Relaxed crystal structures

NaScTe2 (R-3m), relaxed in HSE06:
{"group": "R-3m", "cell": {"a": 4.224, "c": 22.439}, "sites": [["Na", "3a", 0, 0, 0], ["Sc", "3b", 0, 0, 0.5], ["Te", "6c", 0, 0, 0.2399]]}

Sc2GeTe (R-3m), relaxed in HSE06:
{"group": "R-3m", "cell": {"a": 4.008, "c": 20.083}, "sites": [["Sc", "6c", 0, 0, 0.2613], ["Ge", "3a", 0, 0, 0], ["Te", "3b", 0, 0, 0.5]]}

KScTe2 (R-3m), relaxed in HSE06:
{"group": "R-3m", "cell": {"a": 4.293, "c": 24.46}, "sites": [["K", "3a", 0, 0, 0], ["Sc", "3b", 0, 0, 0.5], ["Te", "6c", 0, 0, 0.2325]]}

RbScTe2 (R-3m), relaxed in HSE06:
{"group": "R-3m", "cell": {"a": 4.324, "c": 25.356}, "sites": [["Rb", "3a", 0, 0, 0], ["Sc", "3b", 0, 0, 0.5], ["Te", "6c", 0, 0, 0.2296]]}

RbScPo2 (R-3m), relaxed in HSE06:
{"group": "R-3m", "cell": {"a": 4.435, "c": 25.96}, "sites": [["Rb", "3a", 0, 0, 0], ["Sc", "3b", 0, 0, 0.5], ["Po", "6c", 0, 0, 0.2303]]}
